Relaxed surfaces of V3N2 (Pmn21)

Miller indices refer to the conventional cell with roughly a = 2.8 Å, b = 7.1 Å, c = 4.9 Å. A slab's termination, or an adsorbate's site, needn't be the most stable one. Unless it was free, the lattice is the bulk crystal's, which may come from another functional.

A (011) slab (24 N and 36 V atoms), relaxed in r2SCAN with the first 20 atoms held:
60
Lattice="2.8158 0 0 0 17.1885 0 0 0 25.2328" pbc="T T F"
V 0 1.808 11.319
N 1.408 3.338 11.294
V 0 7.709 11.348
V 0 10.402 11.319
N 1.408 11.932 11.294
V 0 16.303 11.348
V 1.408 5.335 11.85
V 1.408 13.929 11.85
N 1.408 7.252 12.602
N 1.408 15.846 12.602
N 0 4.765 13.27
N 0 13.359 13.27
V 1.408 0.491 13.358
N 0 1.827 13.379
V 1.408 3.264 13.363
V 1.408 9.086 13.358
N 0 10.421 13.379
V 1.408 11.858 13.363
V 0 6.724 13.939
V 0 15.318 13.939
N 1.408 0.586 7.317
V 0 5.016 7.3
N 1.408 9.181 7.317
V 0 13.61 7.3
V 0 7.87 7.379
V 0 16.464 7.379
V 1.408 2.46 7.873
V 1.408 11.054 7.873
N 1.408 4.445 8.504
N 1.408 13.039 8.504
N 0 2.006 9.285
V 1.408 6.284 9.335
N 0 10.6 9.285
V 1.408 14.878 9.335
V 1.408 0.488 9.391
N 0 7.64 9.369
V 1.408 9.082 9.391
N 0 16.235 9.369
V 0 3.966 9.897
V 0 12.561 9.897
V 0 1.881 15.35
N 1.408 6.088 15.309
V 0 10.476 15.35
N 1.408 14.683 15.309
V 0 4.565 15.363
V 0 13.159 15.363
V 1.408 8.108 15.876
V 1.408 16.702 15.876
N 1.408 1.447 16.669
N 1.408 10.041 16.669
N 0 7.486 17.249
N 0 16.08 17.249
V 1.408 3.311 17.332
V 1.408 5.98 17.273
V 1.408 11.905 17.332
V 1.408 14.574 17.273
N 0 4.599 17.556
N 0 13.193 17.556
V 0 0.742 17.82
V 0 9.336 17.82

A (001) slab (24 N and 36 V atoms), relaxed in r2SCAN with the first 24 atoms held:
60
Lattice="2.8158 0 0 0 14.1588 0 0 0 29.0916" pbc="T T F"
N 0 3.567 12.066
N 0 10.647 12.066
V 0 0.003 12.153
V 0 7.082 12.153
N 1.408 5.994 12.927
N 1.408 13.074 12.927
V 0 2.238 13.656
V 0 4.801 13.728
V 0 9.317 13.656
V 0 11.881 13.728
N 1.408 3.512 14.503
N 1.408 10.592 14.503
V 1.408 7.076 14.589
V 1.408 14.156 14.589
N 0 1.085 15.363
N 0 8.165 15.363
V 1.408 4.842 16.093
V 1.408 11.921 16.093
V 1.408 2.278 16.165
V 1.408 9.357 16.165
N 0 3.567 16.939
N 0 10.647 16.939
V 0 0.003 17.025
V 0 7.082 17.025
V 0 0.123 7.391
V 0 7.202 7.391
N 1.408 5.991 7.956
N 1.408 13.07 7.956
V 0 2.204 8.903
V 0 4.902 8.868
V 0 9.283 8.903
V 0 11.982 8.868
N 1.408 3.545 9.535
N 1.408 10.625 9.535
V 1.408 7.044 9.734
V 1.408 14.123 9.734
N 0 1.081 10.508
N 0 8.16 10.508
V 1.408 4.84 11.216
V 1.408 11.92 11.216
V 1.408 2.298 11.288
V 1.408 9.377 11.288
N 1.408 6.026 17.83
N 1.408 13.105 17.83
V 0 2.215 18.541
V 0 9.294 18.541
V 0 4.814 18.559
V 0 11.893 18.559
N 1.408 3.491 19.312
N 1.408 10.571 19.312
V 1.408 7.072 19.54
V 1.408 14.152 19.54
N 0 1.015 20.356
N 0 8.094 20.356
V 1.408 2.316 20.887
V 1.408 4.733 20.915
V 1.408 9.396 20.887
V 1.408 11.813 20.915
N 0 3.589 21.585
N 0 10.669 21.585

A (101) slab (40 N and 60 V atoms), relaxed in r2SCAN with the first 40 atoms held:
100
Lattice="5.6278 0 0 0 14.1588 0 0 0 26.7934" pbc="T T F"
N 2.829 1.085 11.368
N 0.015 5.994 11.368
N 2.829 8.165 11.368
N 0.015 13.074 11.368
V 4.269 0.003 12.199
N 1.38 3.512 12.156
N 4.194 3.567 12.156
V 1.455 7.076 12.199
V 4.269 7.082 12.199
N 1.38 10.592 12.156
N 4.194 10.647 12.156
V 1.455 14.156 12.199
V 5.57 2.238 12.952
V 2.819 2.278 12.988
V 0.005 4.801 12.988
V 2.756 4.842 12.952
V 5.57 9.317 12.952
V 2.819 9.357 12.988
V 0.005 11.881 12.988
V 2.756 11.921 12.952
N 1.42 1.085 13.806
N 4.234 5.994 13.806
N 1.42 8.165 13.806
N 4.234 13.074 13.806
V 2.86 0.003 14.637
N 5.599 3.512 14.594
N 2.785 3.567 14.594
V 0.046 7.076 14.637
V 2.86 7.082 14.637
N 2.785 10.647 14.594
N 5.599 10.592 14.594
V 0.046 14.156 14.637
V 4.161 2.238 15.39
V 1.41 2.278 15.426
V 1.348 4.842 15.39
V 4.224 4.801 15.426
V 4.161 9.317 15.39
V 1.41 9.357 15.426
V 1.348 11.921 15.39
V 4.224 11.881 15.426
N 1.438 3.476 7.553
N 4.252 3.604 7.553
N 1.438 10.555 7.553
N 4.252 10.683 7.553
V 2.932 2.381 8.165
V 0.118 4.698 8.165
V 2.932 9.461 8.165
V 0.118 11.777 8.165
V 5.599 2.319 8.255
V 2.785 4.76 8.255
V 5.599 9.399 8.255
V 2.785 11.84 8.255
N 4.226 1.006 8.787
N 1.412 6.073 8.787
N 4.226 8.086 8.787
N 1.412 13.152 8.787
V 2.846 0.021 9.717
V 0.032 7.059 9.717
V 2.846 7.1 9.717
V 0.032 14.138 9.717
N 2.804 3.517 9.786
N 5.618 3.562 9.786
N 2.804 10.597 9.787
N 5.618 10.642 9.787
V 1.332 2.21 10.566
V 4.23 2.261 10.568
V 1.416 4.818 10.568
V 4.145 4.869 10.566
V 1.332 9.289 10.566
V 4.23 9.341 10.568
V 1.416 11.897 10.568
V 4.145 11.949 10.566
N 0.018 1.088 16.223
N 2.832 5.991 16.223
N 0.018 8.168 16.223
N 2.832 13.071 16.223
V 1.454 0.023 17.069
N 1.365 3.509 17.106
N 4.179 3.571 17.106
V 1.454 7.103 17.069
V 4.268 7.056 17.069
N 1.365 10.588 17.106
N 4.179 10.65 17.106
V 4.268 14.136 17.069
V 5.538 2.253 17.722
V 2.724 4.826 17.722
V 5.538 9.333 17.722
V 2.724 11.905 17.722
V 2.817 2.164 17.792
V 0.003 4.915 17.792
V 2.817 9.244 17.792
V 0.003 11.995 17.792
N 4.295 1.226 18.817
N 1.481 5.854 18.817
N 4.295 8.305 18.817
N 1.481 12.933 18.817
V 0.318 0.204 19.269
V 3.132 6.876 19.269
V 0.318 7.283 19.269
V 3.132 13.955 19.269

A (111) slab (40 N and 60 V atoms), relaxed in r2SCAN with the first 38 atoms held:
100
Lattice="5.6278 0 0 -2.81 14.9749 0 0 0 24.9868" pbc="T T F"
V 2.823 4.538 10.791
V -0.054 4.588 10.77
V 4.272 6.946 10.787
V 1.459 6.951 10.789
V -1.396 12.026 10.791
V 1.355 12.075 10.77
V 0.053 14.433 10.787
V 2.867 14.439 10.789
N -0.025 2.848 11.908
N 2.789 2.796 11.89
N -1.43 10.284 11.89
N 1.384 10.336 11.908
N 1.424 5.399 11.953
N 2.833 12.887 11.953
V 1.351 1.332 12.228
V 2.76 8.819 12.228
V 4.228 1.358 12.275
V 0.009 8.846 12.275
N -1.39 7.452 12.66
N 0.019 14.939 12.66
V 1.414 3.744 13.096
V 4.165 3.794 13.075
V 0.05 6.158 13.094
V 2.864 6.152 13.092
V 2.823 11.232 13.096
V -0.054 11.282 13.075
V -1.355 13.639 13.092
V 1.459 13.645 13.094
N 1.38 2.002 14.195
N 4.194 2.054 14.213
N -0.025 9.542 14.213
N 2.789 9.49 14.195
N 0.015 4.606 14.258
N 1.424 12.093 14.258
V -0.057 0.538 14.533
V 1.351 8.026 14.533
V 2.819 0.564 14.58
V -1.4 8.052 14.58
N 2.791 4.217 7.493
N -0.001 4.32 7.539
N 4.298 7.046 7.488
N -1.428 11.704 7.493
N 1.407 11.807 7.539
N 0.079 14.533 7.488
N 0.008 1.507 7.841
V 1.339 2.961 7.818
V 4.276 3.018 7.756
N 1.416 8.994 7.841
V 2.747 10.448 7.818
V 0.057 10.506 7.756
V 4.116 5.388 8.343
V -0.103 12.875 8.343
V 1.446 0.283 8.447
V 4.255 0.333 8.443
V 0.037 7.821 8.443
V 2.855 7.77 8.447
V 1.402 5.319 8.468
V 2.811 12.806 8.468
N 1.394 3.614 9.647
N 4.212 3.561 9.628
N 2.85 6.208 9.629
N -0.007 11.049 9.628
N 2.802 11.101 9.646
N -1.369 13.695 9.629
V 0.013 2.144 9.946
V 2.763 2.084 9.947
V -1.456 9.572 9.947
V 1.421 9.631 9.946
N 4.246 0.741 10.337
N 0.027 8.228 10.337
N 2.813 6.672 14.96
N -1.406 14.159 14.96
V 0.014 2.97 15.404
V 2.755 2.992 15.373
V 1.425 5.36 15.407
V 4.255 5.376 15.363
V -1.464 10.48 15.373
V 1.423 10.457 15.404
V 2.834 12.847 15.407
V 0.036 12.863 15.363
N -0.013 1.226 16.562
N 2.798 1.172 16.625
N 4.21 3.842 16.557
V 0.034 7.2 16.65
N -1.421 8.66 16.625
N 1.396 8.714 16.562
N -0.009 11.33 16.557
V 1.443 14.688 16.65
V 2.761 7.243 16.796
V -1.458 14.73 16.796
V 1.395 2.367 17.519
V 2.754 4.618 17.549
N 1.388 5.987 17.479
V 2.804 9.855 17.519
V -1.465 12.105 17.549
N 2.797 13.474 17.479
V 4.185 2.235 17.607
V -0.011 4.67 17.621
V -0.034 9.723 17.607
V 1.398 12.157 17.621

A (110) slab (32 N and 48 V atoms), relaxed in r2SCAN:
80
Lattice="4.8727 0 0 0 15.2377 0 0 0 24.6503" pbc="T T F"
V 4.837 3.064 7.515
V 4.837 10.683 7.515
N 3.401 4.249 7.867
N 3.401 11.868 7.867
V 0.77 0.53 7.983
N 3.951 1.445 7.987
V 0.77 8.149 7.983
N 3.951 9.064 7.987
V 4.788 5.496 8.437
V 4.788 13.114 8.437
V 2.49 2.645 8.582
N 1.655 6.586 8.571
V 2.49 10.263 8.582
N 1.655 14.205 8.571
V 3.266 0 9.082
N 0.832 3.811 9.073
V 3.266 7.619 9.082
N 0.832 11.43 9.073
V 2.435 5.015 9.461
V 2.435 12.634 9.461
V 0.01 2.086 9.894
V 0.01 9.705 9.894
N 3.237 3.253 10.379
V 0.834 7.099 10.408
N 3.237 10.872 10.379
V 0.834 14.718 10.408
N 4.056 0.477 10.784
N 4.056 8.096 10.784
V 4.825 4.483 10.885
V 4.825 12.102 10.885
V 2.374 1.552 11.193
V 2.374 9.171 11.193
N 1.657 5.554 11.261
N 1.657 13.173 11.261
N 0.792 2.784 11.675
V 3.303 6.547 11.689
N 0.792 10.403 11.675
V 3.303 14.166 11.689
V 2.461 3.946 12.125
V 2.461 11.564 12.125
V 0.024 1.072 12.525
V 0.024 8.69 12.525
N 3.228 2.233 12.975
V 0.867 6.089 12.961
N 3.228 9.852 12.975
V 0.867 13.707 12.961
N 4.094 7.082 13.389
N 4.094 14.7 13.389
V 4.81 3.465 13.458
V 4.81 11.084 13.458
V 2.389 0.534 13.765
V 2.389 8.153 13.765
N 1.62 4.54 13.866
N 1.62 12.159 13.866
V 3.271 5.537 14.242
V 3.271 13.156 14.242
N 0.8 1.764 14.271
N 0.8 9.383 14.271
V 2.446 2.931 14.756
V 2.446 10.55 14.756
V 4.871 0.002 15.189
V 4.871 7.621 15.189
N 3.268 1.206 15.577
V 0.829 5.017 15.569
N 3.268 8.825 15.577
V 0.829 12.636 15.569
V 0.053 2.372 16.068
N 4.091 6.05 16.079
V 0.053 9.991 16.068
N 4.091 13.668 16.079
V 2.352 7.14 16.213
V 2.352 14.759 16.213
N 1.514 3.572 16.664
V 3.206 4.487 16.667
N 1.514 11.191 16.664
V 3.206 12.106 16.667
N 0.964 0.768 16.783
N 0.964 8.387 16.783
V 2.401 1.953 17.136
V 2.401 9.572 17.136

A (120) slab (40 N and 60 V atoms), relaxed in r2SCAN:
100
Lattice="4.8727 0 0 0 18.0924 0 0 0 25.0589" pbc="T T F"
V 0.033 3.677 7.615
V 0.033 12.723 7.615
N 0.711 1.911 7.653
N 0.711 10.958 7.653
V 0.795 6.397 7.807
V 0.795 15.443 7.807
N 1.708 4.645 7.861
N 1.708 13.691 7.861
V 0.008 0.076 7.992
V 0.008 9.122 7.992
N 4.005 7.287 8.091
N 4.005 16.333 8.091
V 2.349 2.756 8.396
V 2.349 11.802 8.396
N 3.252 0.98 8.738
V 3.267 5.527 8.667
N 3.252 10.027 8.738
V 3.267 14.574 8.667
V 2.464 8.15 8.976
V 2.464 17.196 8.976
V 4.793 2.011 9.568
V 4.793 11.057 9.568
N 0.795 0.122 9.802
V 0.842 4.644 9.776
N 0.795 9.168 9.802
V 0.842 13.691 9.776
V 0.031 7.287 10.068
V 0.031 16.333 10.068
N 1.658 2.921 10.207
N 1.658 11.967 10.207
N 4.063 5.501 10.444
N 4.063 14.547 10.444
V 2.441 1.1 10.57
V 2.441 10.146 10.57
V 3.303 3.77 10.866
N 3.239 8.276 10.878
V 3.303 12.816 10.866
N 3.239 17.322 10.878
V 2.388 6.42 11.159
V 2.388 15.466 11.159
V 4.829 0.263 11.715
V 4.829 9.309 11.715
V 0.88 2.915 11.992
N 0.802 7.453 11.995
V 0.88 11.962 11.992
N 0.802 16.499 11.995
V 0.043 5.577 12.278
V 0.043 14.623 12.278
N 1.65 1.178 12.42
N 1.65 10.224 12.42
N 4.087 3.768 12.639
N 4.087 12.814 12.639
V 2.479 8.415 12.781
V 2.479 17.461 12.781
V 3.316 2.03 13.067
N 3.238 6.539 13.064
V 3.316 11.076 13.067
N 3.238 15.585 13.064
V 2.392 4.682 13.343
V 2.392 13.729 13.343
V 4.824 7.571 13.9
V 4.824 16.617 13.9
V 0.867 1.175 14.193
N 0.802 5.715 14.18
V 0.867 10.221 14.193
N 0.802 14.762 14.18
V 0.004 3.845 14.489
V 0.004 12.891 14.489
N 1.627 8.49 14.615
N 1.627 17.537 14.615
N 4.094 2.024 14.852
N 4.094 11.07 14.852
V 2.467 6.704 14.991
V 2.467 15.75 14.991
V 3.278 0.301 15.283
N 3.231 4.823 15.257
V 3.278 9.347 15.283
N 3.231 13.869 15.257
V 2.357 2.934 15.491
V 2.357 11.98 15.491
V 0.027 5.841 16.083
V 0.027 14.887 16.083
N 0.816 3.965 16.321
N 0.816 13.011 16.321
V 0.83 8.464 16.392
V 0.83 17.51 16.392
V 4.786 2.189 16.663
V 4.786 11.235 16.663
N 1.569 6.704 16.968
N 1.569 15.75 16.968
V 2.444 4.869 17.067
V 2.444 13.915 17.067
N 4.145 0.3 17.198
N 4.145 9.346 17.198
V 3.231 7.594 17.252
V 3.231 16.641 17.252
V 2.47 1.268 17.444
N 3.147 3.034 17.406
V 2.47 10.314 17.444
N 3.147 12.08 17.406

A (121) slab (48 N and 72 V atoms), relaxed in r2SCAN with the first 40 atoms held:
120
Lattice="5.6278 0 0 0.0078 17.1923 0 0 0 25.9016" pbc="T T F"
N 0.015 3.087 11.296
N 2.833 11.683 11.296
V 2.756 1.239 11.947
V 5.574 9.835 11.947
V 0.005 1.185 11.954
V 2.823 9.782 11.954
N 2.829 4.874 12.527
V 1.351 6.308 12.477
V 4.228 6.32 12.53
N 2.789 7.809 12.545
N 0.019 13.47 12.527
V 1.418 14.917 12.53
V 4.169 14.904 12.477
N 5.606 16.405 12.545
V 1.455 3.506 12.595
V 4.269 3.511 12.598
N 5.603 7.854 12.576
V 1.459 12.107 12.598
V 4.272 12.102 12.595
N 2.793 16.45 12.576
N 4.234 1.704 13.304
N 1.424 10.3 13.304
V 1.414 8.399 13.961
V 4.165 8.452 13.954
V 1.355 17.048 13.954
V 4.232 16.995 13.961
N 1.42 3.491 14.535
V 2.819 4.937 14.538
V 5.57 4.925 14.485
N 4.238 12.088 14.535
V 0.009 13.534 14.538
V 2.76 13.521 14.485
V 0.046 2.123 14.602
V 2.86 2.128 14.606
N 1.38 6.426 14.553
N 4.194 6.471 14.584
V 0.05 10.724 14.606
V 2.864 10.719 14.602
N 4.198 15.022 14.553
N 1.384 15.067 14.584
N 2.9 5.744 7.427
N 0.09 14.34 7.427
V 2.753 3.927 8.072
V 5.508 3.853 8.127
V 2.698 12.449 8.127
V 5.571 12.523 8.072
N 0.017 7.647 8.29
N 2.835 16.243 8.29
V 1.444 6.277 8.5
V 4.254 6.29 8.525
V 1.444 14.886 8.525
V 4.262 14.873 8.5
V 1.446 0.501 8.574
V 4.182 0.492 8.603
N 2.809 1.991 8.557
N 5.589 1.965 8.581
V 1.372 9.088 8.603
V 4.264 9.097 8.574
N 2.779 10.562 8.581
N 5.626 10.588 8.557
N 1.386 4.493 9.27
N 4.204 13.089 9.27
V 1.395 2.577 9.934
V 4.213 11.173 9.934
V 4.163 2.627 9.958
V 1.353 11.223 9.958
N 1.386 0.588 10.544
N 4.228 6.255 10.476
V 2.736 7.649 10.478
V 0.008 7.705 10.479
N 4.204 9.184 10.544
N 1.418 14.851 10.476
V 5.553 16.245 10.478
V 2.826 16.301 10.479
N 4.189 0.619 10.564
V 0.033 4.904 10.597
V 2.831 4.907 10.6
N 1.379 9.216 10.564
V 0.021 13.504 10.6
V 2.851 13.5 10.597
N 2.826 0.317 15.304
N 0.016 8.913 15.304
V 0.018 7.024 15.994
V 2.775 7.061 15.986
V 2.836 15.62 15.994
V 5.592 15.657 15.986
N 0.017 2.123 16.542
V 1.432 3.543 16.523
V 4.169 3.554 16.453
N 2.835 10.719 16.542
V 4.25 12.139 16.523
V 1.359 12.151 16.453
V 1.438 0.75 16.585
V 4.233 0.778 16.624
N 2.796 5.103 16.578
N 5.628 5.074 16.558
V 4.256 9.346 16.585
V 1.423 9.374 16.624
N 2.818 13.67 16.558
N 5.614 13.7 16.578
N 4.237 7.505 17.368
N 1.427 16.101 17.368
V 1.414 5.532 18.044
V 4.249 5.547 17.987
V 1.439 14.143 17.987
V 4.232 14.128 18.044
V 2.852 2.334 18.395
V 0.042 10.93 18.395
V 5.542 2.353 18.455
N 4.189 3.706 18.502
V 0.065 8.05 18.514
V 2.777 8.081 18.474
V 2.732 10.95 18.455
N 1.379 12.302 18.502
V 2.883 16.646 18.514
V 5.594 16.677 18.474
N 1.396 3.606 18.553
N 4.214 12.202 18.553
N 4.207 0.855 18.765
N 1.397 9.451 18.765

A (012) slab (24 N and 36 V atoms, net moment 3.6 μB), relaxed in r2SCAN with the first 30 atoms held:
60
Lattice="2.8158 0 0 0 14.9738 0 0 0 29.4446" pbc="T T F"
V 1.408 13.631 11.735
V 0 6.129 11.816
V 0 1.079 11.887
V 1.408 8.56 11.889
N 0 9.841 12.267
V 0 3.681 12.582
V 1.408 11.23 12.637
N 0 12.701 12.95
N 1.408 0.302 12.973
N 1.408 5.162 12.968
V 1.408 6.937 14.038
V 0 14.409 14.12
V 1.408 1.866 14.193
V 0 9.359 14.191
N 0 3.147 14.571
V 1.408 4.536 14.941
V 0 11.961 14.886
N 0 6.007 15.253
N 1.408 8.582 15.277
N 1.408 13.442 15.271
V 1.408 0.242 16.342
V 0 7.715 16.423
V 0 2.665 16.495
V 1.408 10.146 16.497
N 0 11.427 16.875
V 0 5.267 17.19
V 1.408 12.816 17.245
N 1.408 1.888 17.581
N 1.408 6.748 17.575
N 0 14.287 17.557
V 0 14.668 7.356
V 0 2.31 8.148
N 1.408 13.682 8.271
N 1.408 3.588 8.408
V 1.408 5.242 9.444
V 0 12.935 9.484
V 1.408 0.277 9.599
V 0 7.845 9.59
N 0 1.571 9.981
V 1.408 2.946 10.39
V 0 10.403 10.356
N 1.408 6.985 10.605
N 1.408 11.865 10.567
N 0 4.43 10.682
V 0 1.012 18.699
V 1.408 8.528 18.662
V 0 10.944 18.789
V 1.408 3.46 18.86
N 0 4.713 19.299
V 1.408 6.089 19.397
V 0 13.508 19.514
N 1.408 0.003 19.839
N 0 7.551 19.806
N 1.408 10.17 19.943
V 1.408 1.688 20.946
V 0 9.174 20.859
V 1.408 11.777 21.088
N 0 12.946 21.646
V 1.408 14.384 21.733
N 0 0.84 21.953
